Relaxed surfaces of WCs3CuS4Se (P21/m)

Miller indices refer to the conventional cell with roughly a = 10.1 Å, b = 7.1 Å, c = 10.3 Å, beta = 109.0°. A slab's termination, or an adsorbate's site, needn't be the most stable one. Unless it was free, the lattice is the bulk crystal's, which may come from another functional.

A (12-1) slab (24 Cs, 8 Cu, 32 S, 8 Se and 8 W atoms), relaxed in r2SCAN+rVV10 with the first 30 atoms held:
80
Lattice="11.9997 0 0 0.7453 17.8014 0 0 0 30.4603" pbc="T T F"
Cs 5.165 3.734 12.904
W 3.918 12.187 13.097
Cs 8.172 11.93 13.209
S 1.358 2.659 13.369
Cu 3.186 6.551 13.61
Cu 9.559 15.452 13.61
S 5.015 10.443 13.851
Cs 10.2 1.172 14.011
W 2.454 0.915 14.122
Cs 1.207 9.368 14.316
S 8.266 4.076 14.672
S 2.639 12.982 14.684
S 1.806 17.151 14.798
Se 8.345 16.808 14.947
Cs 7.629 7.884 14.957
Se 4.4 6.595 15.514
Cs 5.116 15.519 15.503
S 10.939 6.252 15.662
S 3.733 1.526 15.788
S 10.106 10.421 15.776
Cs 11.538 14.036 16.145
W 9.546 4.687 16.338
Cs 1.799 4.429 16.45
S 7.73 12.96 16.61
Cu 3.186 7.951 16.851
Cu 9.559 16.852 16.851
S 10.642 2.943 17.092
Cs 4.573 11.474 17.252
W 8.827 11.216 17.363
Cs 6.834 1.867 17.557
S 10.591 2.23 8.235
Cs 7.832 4.705 8.684
S 9.484 16.955 8.976
S 10.091 7.478 9.323
Se 4.561 4.558 9.571
W 9.767 0.949 9.791
Cs 1.936 2.321 9.784
S 7.76 10.088 10.138
Cs 11.335 11.168 10.101
Cs 4.578 8.581 10.567
Cu 10.741 16.252 10.712
Cu 3.085 5.594 10.869
W 8.812 8.311 10.883
S 11.422 0.17 11.072
S 8.378 2.083 11.065
S 2.642 11.571 11.42
Cs 7.257 16.614 11.471
S 7.398 6.775 11.572
Cs 2.073 15.256 11.863
Se 1.646 6.885 11.996
Se 10.598 14.297 11.96
Cs 10.709 5.077 12.186
S 3.623 0.146 12.43
S 5.318 13.748 12.438
S 10.088 8.924 12.573
S 2.657 14.479 17.887
S 8.377 5.456 18.03
S 7.427 9.655 18.022
Cs 1.29 0.525 18.274
Se 2.147 9.106 18.501
Se 11.099 16.518 18.464
Cs 10.672 8.147 18.597
S 5.347 16.628 18.889
Cs 5.488 6.789 18.989
S 10.103 11.832 19.041
S 3.622 3.519 19.395
S 0.578 5.432 19.388
Cu 8.914 0.008 19.591
W 3.933 15.092 19.578
Cu 2.004 7.151 19.749
Cs 8.167 14.823 19.893
S 4.985 13.315 20.322
Cs 1.41 12.235 20.359
Cs 10.064 3.281 20.676
W 2.233 4.653 20.669
Se 7.438 1.043 20.89
S 2.654 15.926 21.138
S 3.261 6.448 21.485
Cs 4.167 0.897 21.776
S 1.409 3.372 22.225

A (12-1) slab (36 Cs, 12 Cu, 48 S, 12 Se and 12 W atoms), relaxed in r2SCAN+rVV10 with the first 30 atoms held:
120
Lattice="11.9997 0 0 0.7453 17.8014 0 0 0 36.9422" pbc="T T F"
Cs 11.538 14.036 16.145
W 9.546 4.687 16.338
Cs 1.799 4.429 16.45
S 7.73 12.96 16.61
Cu 3.186 7.951 16.851
Cu 9.559 16.852 16.851
S 10.642 2.943 17.092
Cs 4.573 11.474 17.252
W 8.827 11.216 17.363
Cs 6.834 1.867 17.557
S 8.266 5.482 17.925
S 2.639 14.377 17.913
S 7.433 9.651 18.039
Cs 1.257 0.384 18.198
Se 1.972 9.308 18.188
Cs 10.743 8.019 18.744
Se 10.773 16.896 18.755
S 5.312 16.553 18.903
S 3.733 2.921 19.017
S 10.106 11.827 19.029
Cs 5.165 6.535 19.386
W 3.918 14.988 19.579
Cs 8.172 14.731 19.69
S 1.358 5.459 19.85
Cu 8.813 0.451 20.092
Cu 3.186 9.352 20.092
S 5.015 13.244 20.333
Cs 10.2 3.973 20.493
W 2.454 3.716 20.604
Cs 1.207 12.169 20.798
S 10.388 2.341 8.353
Cs 7.626 4.725 8.762
S 9.285 17.069 9.069
S 9.992 7.471 9.279
Cs 1.711 2.496 9.808
Se 4.369 4.69 9.752
W 9.595 1.037 9.907
Cs 11.319 11.103 9.991
S 7.681 10.09 10.12
Cs 4.494 8.513 10.585
Cu 10.628 16.31 10.701
W 8.754 8.327 10.863
S 11.269 0.228 11.143
S 8.23 2.157 11.219
Cu 2.942 5.645 11.167
S 2.615 11.525 11.329
S 7.353 6.801 11.601
Cs 7.093 16.747 11.612
Cs 2.023 15.231 11.741
Se 10.616 14.253 11.767
S 3.297 0.273 12.128
Cs 10.688 5.164 12.199
S 5.296 13.709 12.353
Se 1.649 6.945 12.451
S 10.069 8.958 12.515
W 3.908 12.127 12.995
Cs 5.213 3.837 13.063
Cs 8.188 11.956 13.149
Cu 9.69 15.457 13.429
S 1.143 2.741 13.462
S 5.005 10.392 13.749
W 2.281 0.944 13.957
Cu 3.187 6.778 14.083
Cs 10.06 1.181 14.153
Cs 1.125 9.598 14.511
S 2.645 12.937 14.604
S 8.283 4.081 14.651
S 1.714 17.14 14.701
Cs 7.66 7.885 14.937
Se 8.401 16.536 14.946
S 3.742 1.426 15.521
Cs 5.022 15.519 15.493
S 10.939 6.242 15.665
S 10.071 10.43 15.749
Se 4.593 6.513 15.823
Se 7.406 1.89 21.119
S 2.674 15.774 21.193
S 1.061 2.161 21.277
S 8.258 6.977 21.422
Cs 7.723 10.685 21.449
Cs 4.339 0.518 22.005
Se 4.344 9.668 21.996
S 11.031 9.065 22.241
S 3.717 4.322 22.291
S 10.1 13.267 22.338
Cs 11.62 16.606 22.431
Cs 1.94 7.221 22.789
Cu 8.812 1.624 22.86
W 9.719 7.459 22.985
S 7.74 15.812 23.194
S 10.857 5.662 23.48
Cu 3.055 10.747 23.513
Cs 4.557 14.248 23.793
Cs 6.786 4.566 23.879
W 8.837 14.078 23.947
S 2.676 17.247 24.427
Se 10.35 1.458 24.491
S 7.449 12.495 24.589
Cs 1.311 3.239 24.743
S 8.703 8.129 24.814
Cs 10.722 10.973 25.201
Se 2.129 11.951 25.175
S 4.646 1.602 25.341
Cs 5.652 9.457 25.33
S 10.13 14.679 25.613
S 3.77 6.245 25.723
Cu 9.057 2.758 25.775
S 0.73 8.175 25.8
W 3.246 0.075 26.079
Cu 2.117 9.894 26.241
Cs 8.251 17.691 26.357
S 5.064 16.114 26.822
W 2.405 7.366 27.035
Cs 1.426 15.101 26.951
Cs 10.289 5.906 27.134
Se 7.63 3.713 27.19
S 2.007 0.932 27.663
S 3.46 9.135 27.874
Cs 4.373 3.678 28.18
S 1.611 6.062 28.59

A (100) slab (12 Cs, 4 Cu, 16 S, 4 Se and 4 W atoms), relaxed in r2SCAN+rVV10:
40
Lattice="7.0612 0 0 0 10.3617 0 0 0 33.4412" pbc="T T F"
S 3.534 1.201 8.222
S 7.057 1.201 8.222
Cs 5.296 8.567 8.932
Cs 1.765 4.41 9.145
W 1.765 0.443 9.247
S 1.765 8.593 9.285
Se 5.296 5.424 10.574
Cs 5.296 1.93 11.199
S 1.765 1.25 11.301
Cu 3.542 5.235 11.985
Cu 7.05 5.235 11.985
S 5.296 9.061 12.69
Cs 1.765 8.467 12.784
Se 1.765 5.001 13.361
S 5.296 1.718 14.684
W 5.296 9.878 14.725
Cs 1.765 1.904 15.045
Cs 5.296 5.795 14.987
S 0.006 9.166 15.793
S 3.525 9.166 15.793
S 3.536 4.178 17.648
S 7.055 4.178 17.648
Cs 5.296 1.078 18.396
Cs 1.765 7.549 18.454
W 1.765 3.465 18.716
S 1.765 1.264 18.757
Se 5.296 8.343 20.08
Cs 5.296 4.877 20.658
S 1.765 4.283 20.751
Cu 0.011 8.109 21.456
Cu 3.52 8.109 21.456
S 5.296 1.732 22.14
Cs 1.765 1.052 22.242
Se 1.765 7.919 22.867
W 5.296 2.539 24.194
S 5.296 4.75 24.156
Cs 5.296 8.933 24.297
Cs 1.765 4.776 24.51
S 0.004 1.781 25.219
S 3.527 1.781 25.219

A (001) slab (12 Cs, 4 Cu, 16 S, 4 Se and 4 W atoms), relaxed in r2SCAN+rVV10 with the first 18 atoms held:
40
Lattice="7.0612 0 0 0 9.9208 0 0 0 34.0836" pbc="T T F"
Cs 1.765 0.188 12.531
S 0.007 3.264 12.76
S 3.524 3.264 12.76
Se 5.296 7.086 14.822
Cs 1.765 5.342 15.094
Cu 0 8.364 15.416
Cu 3.531 8.364 15.416
Cs 5.296 1.464 15.739
Se 1.765 9.641 16.011
S 3.537 3.543 18.073
S 7.054 3.543 18.073
Cs 5.296 6.618 18.302
S 1.765 6.537 18.895
W 1.765 4.35 19.069
Cs 1.765 0.395 19.466
S 5.296 9.876 19.532
Cs 5.296 3.297 21.249
S 1.765 3.736 21.184
S 3.534 6.734 8.247
S 7.058 6.734 8.247
Cs 5.296 9.759 8.277
S 1.765 9.782 9.041
W 1.765 7.574 9.201
S 5.296 3.084 9.643
Cs 1.765 3.66 9.618
S 1.765 6.934 11.318
Cs 5.296 6.437 11.37
W 5.296 2.458 11.754
S 5.296 0.27 11.888
W 5.296 9.249 21.64
S 5.296 7.063 21.809
Cs 1.765 6.974 22.442
S 0.007 0.128 22.644
S 3.523 0.128 22.644
Cs 1.765 2.442 24.696
Se 5.296 3.95 24.782
Cu 0 5.251 25.331
Cu 3.531 5.251 25.331
Cs 5.296 8.132 25.522
Se 1.765 6.532 25.934

A (110) slab (12 Cs, 4 Cu, 16 S, 4 Se and 4 W atoms), relaxed in r2SCAN+rVV10 with the first 11 atoms held:
40
Lattice="10.3617 0 0 2.9819 11.8064 0 0 0 28.5522" pbc="T T F"
S 9.048 1.614 12.445
Cs 1.904 0.417 13.338
S 4.18 8.765 13.724
Se 8.346 11.743 13.697
Cs 1.905 5.635 13.849
Cu 5.181 2.112 14.276
Cs 11.438 10.394 14.703
S 9.163 7.264 14.828
Se 4.998 4.287 14.855
Cs 8.458 3.806 15.214
S 1.314 2.609 16.108
Cs 2.135 2.472 8.04
S 9.24 2.799 9.077
Se 4.816 0.539 9.265
Cs 11.161 11.359 9.808
Cu 6.041 11.205 10.056
S 4.119 10.395 10.439
S 4.457 6.803 10.773
W 9.873 3.187 11.15
S 1.708 3.187 11.269
Cs 5.831 3.65 11.332
Cu 4.975 0.25 11.513
S 11.724 8.436 11.569
W 3.542 8.577 11.636
S 9.108 5.115 11.833
Cs 7.596 8.421 12.116
S 4.245 10.883 16.597
W 9.87 7.487 16.912
S 12.068 7.508 16.912
Cu 5.235 3.985 17.056
Cs 5.756 7.392 17.119
S 8.653 1.016 17.242
W 0.488 0.986 17.349
Cs 4.524 0.694 17.585
S 9.087 9.354 17.709
S 9.122 5.8 18.096
Cs 2.037 4.663 18.918
Se 5.356 3.939 19.255
S 1.134 1.307 19.414
Cs 8.408 2.953 20.148

A (110) slab (18 Cs, 6 Cu, 24 S, 6 Se and 6 W atoms), relaxed in r2SCAN+rVV10 with the first 11 atoms held:
60
Lattice="10.3617 0 0 2.9819 11.8064 0 0 0 34.2112" pbc="T T F"
S 1.314 2.609 16.108
S 4.18 10.869 16.543
Cs 5.782 7.666 16.739
S 12.072 7.427 16.918
W 9.871 7.467 16.888
Cu 5.181 4.223 17.106
W 0.491 0.98 17.323
S 8.651 1.02 17.294
Cs 4.58 0.78 17.472
S 9.163 9.384 17.668
S 9.048 5.837 18.104
Cs 2.814 3.858 8.46
S 9.796 3.051 9.026
Se 4.947 1.097 9.469
Cs 11.339 11.675 9.546
S 4.459 6.938 10.143
Cu 6.168 11.636 10.052
S 4.329 10.583 10.242
W 10.124 3.339 11.177
W 3.685 8.679 11.232
S 11.856 8.658 11.292
Cs 6.028 4.021 11.505
S 1.915 3.259 11.598
Cu 5.067 0.534 11.669
S 9.343 5.284 11.814
Cs 7.848 8.597 11.883
S 9.09 1.759 12.306
S 4.444 8.637 13.284
Cs 1.859 0.406 13.46
Cs 1.968 5.86 13.837
Se 8.365 11.66 13.788
Cu 5.176 2.053 14.258
Cs 11.547 10.331 14.696
S 9.181 7.265 14.805
Se 4.975 4.228 14.852
Cs 8.496 3.825 15.235
Cs 1.876 4.652 19.123
Se 5.389 4.191 19.345
S 1.2 1.163 19.38
Cs 12.084 9.906 19.636
Cu 5.117 6.401 19.797
Se 4.932 8.661 19.831
Cs 8.425 2.674 20.533
S 9.029 11.511 20.723
Cs 8.322 8.024 20.974
S 11.577 6.807 21.852
Cu 4.954 8.088 21.993
S 1.188 3.272 22.37
Cs 5.69 11.505 22.554
S 12.008 11.662 22.723
W 9.807 11.639 22.787
S 8.558 5.181 22.926
Cs 4.511 4.719 22.994
W 10.749 5.182 23.092
S 6.075 1.658 23.703
S 9.109 9.898 23.923
Se 5.351 8.019 24.171
Cs 12.411 8.797 24.648
S 11.326 5.529 25.173
Cs 8.141 7.069 25.766

A (10-2) slab (18 Cs, 6 Cu, 24 S, 6 Se and 6 W atoms), relaxed in r2SCAN+rVV10:
60
Lattice="7.0612 0 0 0 19.4284 0 0 0 31.4598" pbc="T T F"
S 1.765 2.334 8.386
Cs 1.765 5.909 8.38
Cs 1.765 18.266 8.896
S 5.296 18.449 9.478
Cs 1.765 12.379 9.811
Se 5.296 10.841 10.265
S 0.027 15.463 10.342
S 3.504 15.463 10.342
W 1.765 2.803 10.524
Cu 3.555 9.459 10.612
Cu 7.036 9.459 10.612
W 5.296 16.657 10.739
S 0.01 4.024 11.006
S 3.521 4.024 11.006
Se 1.765 8.119 10.967
S 1.765 0.967 11.735
Cs 5.296 1.238 12.218
Cs 5.296 6.827 12.263
S 5.296 17.23 12.866
Cs 5.296 13.348 12.952
Cs 1.765 16.95 13.193
S 1.765 12.977 13.337
Cs 1.765 9.59 14.124
Cs 1.765 3.921 14.465
S 5.296 9.867 14.665
W 1.765 13.634 15.438
Se 5.296 2.571 15.515
S 0.008 6.919 15.64
S 3.523 6.919 15.64
Cu 0 1.173 15.73
Cu 3.531 1.173 15.73
S 3.538 14.855 15.82
S 7.054 14.855 15.82
Se 1.765 19.203 15.945
W 5.296 8.14 16.022
S 1.765 11.907 16.795
Cs 5.296 17.853 16.995
Cs 5.296 12.184 17.336
S 5.296 8.797 18.123
Cs 5.296 4.823 18.267
Cs 1.765 8.426 18.508
S 1.765 4.544 18.594
Cs 1.765 1.107 19.242
Cs 1.765 14.947 19.197
S 5.296 1.379 19.725
Se 5.296 13.655 20.493
S 3.54 17.75 20.454
S 7.051 17.75 20.454
W 1.765 5.117 20.72
Cu 0.025 12.315 20.847
Cu 3.506 12.315 20.847
W 5.296 18.971 20.936
S 3.557 6.311 21.118
S 7.035 6.311 21.118
Se 1.765 10.933 21.195
Cs 5.296 9.395 21.649
S 1.765 3.325 21.982
Cs 5.296 3.508 22.563
S 5.296 0.011 23.074
Cs 5.296 15.865 23.08

A (101) slab (12 Cs, 4 Cu, 16 S, 4 Se and 4 W atoms), relaxed in r2SCAN+rVV10:
40
Lattice="7.0612 0 0 0 16.358 0 0 0 26.5379" pbc="T T F"
S 5.296 7.76 8.445
S 5.296 11.361 8.39
Cs 1.765 1.946 8.541
Cs 1.765 7.291 8.797
Cs 1.765 11.86 8.823
Se 5.296 3.688 8.939
S 0.003 15.084 9.587
S 3.527 15.084 9.587
W 5.296 9.571 9.657
Cu 3.573 4.343 10.237
Cu 7.019 4.343 10.237
S 0.023 9.578 10.94
S 3.508 9.578 10.94
W 1.765 15.132 10.879
Cs 5.296 1.144 11.439
Se 1.765 4.98 11.444
Cs 5.296 12.892 11.883
S 1.765 0.636 12.048
S 1.765 13.353 12.183
Cs 5.296 6.544 12.426
Cs 1.765 9.814 14.112
S 5.296 3.005 14.355
S 5.296 15.722 14.49
Cs 1.765 3.466 14.655
Se 5.296 11.378 15.094
Cs 1.765 15.214 15.099
S 3.554 6.78 15.598
S 7.038 6.78 15.598
W 5.296 1.226 15.659
Cu 0.042 12.015 16.301
Cu 3.488 12.015 16.301
W 1.765 6.787 16.881
S 3.534 1.274 16.951
S 7.058 1.274 16.951
Se 1.765 12.67 17.599
Cs 5.296 4.498 17.715
Cs 5.296 9.067 17.74
Cs 5.296 14.412 17.997
S 1.765 4.997 18.148
S 1.765 8.598 18.093

A (102) slab (18 Cs, 6 Cu, 24 S, 6 Se and 6 W atoms), relaxed in r2SCAN+rVV10 with the first 21 atoms held:
60
Lattice="7.0612 0 0 0 24.9929 0 0 0 29.1841" pbc="T T F"
Se 1.765 13.435 12.709
Cs 5.296 15.144 13.148
S 5.296 24.662 13.108
W 1.765 7.366 13.426
Cs 5.296 9.752 13.618
Cs 1.765 24.353 13.62
W 5.296 1.746 13.812
S 1.765 9.443 14.13
Cs 1.765 18.961 14.09
Se 5.296 20.671 14.529
S 0.007 2.094 15.047
S 3.524 2.094 15.047
Cs 5.296 5.536 15.012
S 1.765 5.966 15.125
Cu 0 21.609 15.581
Cu 3.531 21.609 15.581
S 5.296 12.259 16.036
Cs 1.765 12.689 16.149
S 3.537 16.13 16.114
S 7.054 16.13 16.114
Se 1.765 22.547 16.632
S 5.296 18.929 8.131
Cs 1.765 19.618 8.434
S 3.532 22.955 8.362
S 7.06 22.955 8.362
S 5.296 15.475 9.174
Cs 5.296 0.696 9.583
Cs 1.765 15.14 9.622
W 1.765 23.354 9.57
W 5.296 17.553 9.839
S 1.765 0.456 10.291
Cs 1.765 9.874 10.423
Se 5.296 11.603 10.56
S 0.022 17.913 11.069
S 3.508 17.913 11.069
Cs 5.296 21.328 11.055
S 1.765 21.932 11.262
Cu 3.558 12.522 11.667
Cu 7.034 12.522 11.667
S 5.296 3.135 12.106
S 3.532 7.008 12.189
S 7.06 7.008 12.189
Cs 1.765 3.637 12.272
Cs 5.296 24.265 16.885
S 5.296 8.745 16.992
W 1.765 16.524 17.348
Cs 1.765 8.426 17.588
Cs 5.296 18.905 17.579
W 5.296 10.824 17.713
Cs 1.765 3.303 17.849
S 1.765 18.623 17.959
Se 5.296 4.542 18.471
Cs 5.296 14.529 18.823
S 3.533 11.168 18.953
S 7.059 11.168 18.953
S 1.765 15.191 19.089
Cu 3.547 5.551 19.489
Cu 7.044 5.551 19.489
Se 1.765 6.479 20.527
Cs 5.296 8.188 20.736

A (201) slab (18 Cs, 6 Cu, 24 S, 6 Se and 6 W atoms), relaxed in r2SCAN+rVV10:
60
Lattice="7.0612 0 0 0 25.5241 0 0 0 29.1496" pbc="T T F"
S 0.002 25.478 8.918
S 3.529 25.478 8.918
Cs 1.765 3.347 9.053
S 5.296 8.928 9.382
Cs 1.765 8.082 9.95
Se 5.296 4.886 10.037
W 1.765 25.098 10.139
S 5.296 12.388 10.351
Cs 5.296 22.907 10.603
Cs 1.765 12.691 10.803
S 1.765 23.022 10.9
W 5.296 10.311 11.061
Cu 3.562 5.235 11.438
Cu 7.03 5.235 11.438
Cs 5.296 1.654 11.452
S 1.765 1.017 11.815
Cs 1.765 19.02 12.141
S 0.015 9.978 12.312
S 3.515 9.978 12.312
S -0.001 15.66 12.375
S 3.531 15.66 12.375
Se 1.765 5.756 12.718
Se 5.296 20.463 13.186
W 1.765 15.353 13.625
Cs 5.296 7.079 13.869
S 5.296 24.601 13.884
Cs 5.296 12.874 14.091
Cs 1.765 24.071 14.244
S 1.765 13.293 14.397
Cu 0 20.712 14.575
Cu 3.531 20.712 14.575
S 5.296 2.608 14.752
Cs 5.296 17.354 14.905
Cs 1.765 3.027 15.059
Cs 1.765 8.822 15.28
S 1.765 16.823 15.266
W 5.296 0.547 15.524
Se 1.765 20.962 15.964
Se 5.296 10.145 16.432
S 0.001 0.24 16.775
S 3.53 0.24 16.775
S 3.546 5.923 16.837
S 7.046 5.923 16.837
Cs 5.296 22.405 17.009
S 5.296 14.883 17.334
Cu 0.031 10.665 17.712
Cu 3.499 10.665 17.712
Cs 1.765 14.247 17.698
W 1.765 5.59 18.088
S 5.296 18.403 18.249
Cs 5.296 3.209 18.347
Cs 1.765 18.517 18.546
S 1.765 3.512 18.799
W 5.296 16.326 19.011
Se 1.765 11.015 19.113
Cs 5.296 7.818 19.2
S 1.765 6.972 19.768
Cs 5.296 12.553 20.096
S 3.532 15.946 20.231
S 7.059 15.946 20.231

A (201) slab (30 Cs, 10 Cu, 40 S, 10 Se and 10 W atoms), relaxed in r2SCAN+rVV10:
100
Lattice="7.0612 0 0 0 25.5241 0 0 0 36.832" pbc="T T F"
Cs 1.765 2.861 8.422
S 3.532 25.039 8.732
S 7.06 25.039 8.732
Se 5.296 4.512 9.217
S 5.296 8.724 9.762
Cs 1.765 8.164 9.983
W 1.765 24.753 9.975
S 5.296 12.254 10.522
Cu 3.561 4.873 10.608
Cu 7.03 4.873 10.608
Cs 5.296 22.613 10.602
S 1.765 22.735 10.889
Cs 5.296 1.472 11.106
Cs 1.765 12.674 11.112
W 5.296 10.221 11.349
S 1.765 0.793 11.533
Se 1.765 5.248 11.933
Cs 1.765 19.073 12.367
S 0.022 9.938 12.599
S 3.508 9.938 12.599
S 0.001 15.67 12.639
S 3.529 15.67 12.639
Cs 5.296 6.569 13.145
Se 5.296 20.418 13.401
S 5.296 24.58 13.743
W 1.765 15.385 13.898
Cs 1.765 24.025 14.139
Cs 5.296 12.959 14.267
S 5.296 2.614 14.396
Cs 1.765 2.967 14.647
S 1.765 13.337 14.717
Cu 3.539 20.765 14.781
Cu 7.053 20.765 14.781
Cs 5.296 17.368 15.208
W 5.296 0.605 15.294
S 1.765 16.886 15.504
Cs 1.765 9.506 15.757
Se 1.765 21.115 16.136
S 3.538 6.046 16.232
S 7.053 6.046 16.232
S 0.006 0.372 16.558
S 3.525 0.372 16.558
Se 5.296 10.801 17.036
Cs 5.296 22.519 17.25
W 1.765 5.771 17.485
S 5.296 14.91 17.745
Cs 1.765 14.408 18.044
Cs 5.296 3.429 18.06
S 1.765 3.735 18.324
Cu 0 11.089 18.416
Cu 3.531 11.089 18.416
S 5.296 18.442 18.508
Cs 5.296 7.77 18.788
Cs 1.765 18.749 18.772
S 1.765 7.268 19.087
W 5.296 16.407 19.347
Cs 1.765 25.183 19.582
Se 1.765 11.376 19.796
S 3.536 21.805 20.274
S 7.056 21.805 20.274
S 0.008 16.132 20.6
S 3.523 16.132 20.6
Se 5.296 1.063 20.696
Cs 5.296 12.671 21.075
S 5.296 5.292 21.328
W 1.765 21.572 21.538
Cs 1.765 4.81 21.624
Cu 0.008 1.413 22.051
Cu 3.523 1.413 22.051
S 5.296 8.84 22.115
Cs 5.296 19.21 22.185
S 1.765 19.564 22.436
Cs 1.765 9.218 22.565
Cs 5.296 23.677 22.693
W 5.296 6.792 22.934
S 1.765 23.122 23.089
Se 1.765 1.76 23.431
Cs 1.765 15.609 23.687
S 3.532 6.508 24.193
S 7.06 6.508 24.193
S 3.553 12.239 24.233
S 7.039 12.239 24.233
Cs 5.296 3.105 24.465
Se 5.296 16.93 24.899
S 5.296 21.385 25.299
W 1.765 11.957 25.483
Cs 5.296 9.504 25.72
Cs 1.765 20.706 25.726
S 5.296 24.967 25.943
Cu 0.031 17.305 26.224
Cu 3.5 17.305 26.224
Cs 1.765 25.089 26.23
S 1.765 9.924 26.31
Cs 5.296 14.014 26.849
W 5.296 22.949 26.857
S 1.765 13.454 27.07
Se 1.765 17.666 27.615
S 0.001 22.663 28.1
S 3.53 22.663 28.1
Cs 5.296 19.316 28.41

A (20-1) slab (18 Cs, 6 Cu, 24 S, 6 Se and 6 W atoms), relaxed in r2SCAN+rVV10 with the first 26 atoms held:
60
Lattice="7.0612 0 0 0 20.107 0 0 0 31.0156" pbc="T T F"
Cs 1.765 5.443 12.597
Cs 1.765 18.052 12.877
S 1.765 1.487 13.073
S 5.296 18.62 13.066
Cs 5.296 2.055 13.262
Cs 5.296 14.664 13.543
Cs 5.296 8.911 14.332
Se 5.296 5.39 14.361
S 1.765 8.894 14.776
S 3.537 11.988 15.157
S 7.054 11.988 15.157
W 5.296 18.39 15.247
Cu 0 4.571 15.508
Cu 3.531 4.571 15.508
W 1.765 10.86 15.768
S 0.007 17.261 15.858
S 3.524 17.261 15.858
S 5.296 0.248 16.239
Cs 1.765 0.232 16.684
Se 1.765 3.752 16.654
Cs 1.765 14.586 17.473
Cs 1.765 7.088 17.753
S 5.296 7.655 17.942
S 1.765 10.63 17.949
Cs 5.296 11.198 18.139
Cs 5.296 3.7 18.419
S 5.296 9.472 8.213
Cs 5.296 13.043 8.412
Cs 5.296 5.677 9.178
Se 5.296 16.319 9.524
Cs 5.296 19.794 9.573
S 1.765 19.919 9.905
S 3.554 2.894 10.313
S 7.038 2.894 10.313
W 5.296 9.288 10.39
Cu 0.047 15.508 10.591
Cu 3.484 15.508 10.591
W 1.765 1.763 10.892
S 0.001 8.158 11.03
S 3.53 8.158 11.03
S 5.296 11.276 11.345
Se 1.765 14.64 11.761
Cs 1.765 11.134 11.862
Cs 5.296 18.115 19.154
Se 5.296 14.61 19.255
S 1.765 17.974 19.67
S 3.531 0.984 19.985
S 7.06 0.984 19.985
W 5.296 7.38 20.124
Cu 3.577 13.742 20.425
Cu 7.015 13.742 20.425
W 1.765 19.962 20.626
S 0.023 6.248 20.703
S 3.508 6.248 20.703
S 5.296 9.331 21.11
Cs 1.765 9.456 21.442
Se 1.765 12.931 21.492
Cs 1.765 3.466 21.838
Cs 1.765 16.207 22.603
S 1.765 19.778 22.803

A (10-3) slab (24 Cs, 8 Cu, 32 S, 8 Se and 8 W atoms), relaxed in r2SCAN+rVV10 with the first 33 atoms held:
80
Lattice="7.0612 0 0 0 28.4214 0 0 0 31.2584" pbc="T T F"
Cs 5.296 10.709 12.525
Se 5.296 20.782 12.501
Cs 1.765 6.837 12.72
S 5.296 28.176 12.835
Cs 5.296 16.433 13.136
S 0.007 25.083 13.105
S 3.524 25.083 13.105
W 5.296 26.187 13.759
W 1.765 3.267 14.467
S 3.537 4.371 15.121
S 7.054 4.371 15.121
Cs 1.765 13.021 15.089
S 1.765 1.277 15.391
Cs 5.296 22.617 15.506
Se 1.765 8.672 15.724
Cs 1.765 18.745 15.701
S 1.765 22.227 15.72
Cu 0 10.076 15.838
Cu 3.531 10.076 15.838
Cs 5.296 1.407 15.975
Se 5.296 11.48 15.951
S 5.296 26.346 15.955
Cs 1.765 25.957 16.169
S 5.296 18.875 16.285
Cs 5.296 7.131 16.586
S 0.007 15.781 16.555
S 3.524 15.781 16.555
W 5.296 16.885 17.209
W 1.765 22.387 17.916
Cs 1.765 3.719 18.539
S 3.537 23.49 18.57
S 7.054 23.49 18.57
S 1.765 20.397 18.84
Cs 1.765 3.06 8.579
Cs 1.765 8.927 8.622
S 1.765 12.441 8.738
Cs 5.296 13.022 8.741
Se 1.765 27.163 8.787
Cu 0.006 0.159 8.906
Cu 3.524 0.159 8.906
Se 5.296 1.558 8.992
S 5.296 9.198 9.323
S 0.012 6.067 9.602
S 3.519 6.067 9.602
Cs 5.296 25.838 9.768
W 5.296 7.173 10.218
W 1.765 12.545 10.946
S 3.535 13.604 11.668
S 7.057 13.604 11.668
S 1.765 10.515 11.78
Cs 5.296 3.493 12.002
Cs 1.765 22.189 12.01
Cs 1.765 28.048 12.211
S 1.765 3.117 12.263
Se 1.765 17.961 12.263
S 5.296 7.293 12.414
Cu 3.548 19.348 12.427
Cu 7.044 19.348 12.427
Cs 5.296 13.296 18.962
Cs 1.765 9.435 19.117
S 1.765 12.833 19.196
Se 1.765 27.889 19.185
Cu 0.005 0.88 19.261
Cu 3.526 0.88 19.261
Se 5.296 2.277 19.411
S 5.296 17.064 19.407
Cs 5.296 20.578 19.467
Cs 1.765 16.487 19.624
Cs 5.296 26.441 19.657
S 5.296 9.642 19.873
S 0.003 6.554 20.008
S 3.528 6.554 20.008
W 5.296 7.618 20.723
W 1.765 12.961 21.402
S 3.531 14.083 22.005
S 7.06 14.083 22.005
S 1.765 10.943 22.319
Cs 1.765 7.178 22.924
S 5.296 7.738 22.93
Cs 5.296 11.26 23.036
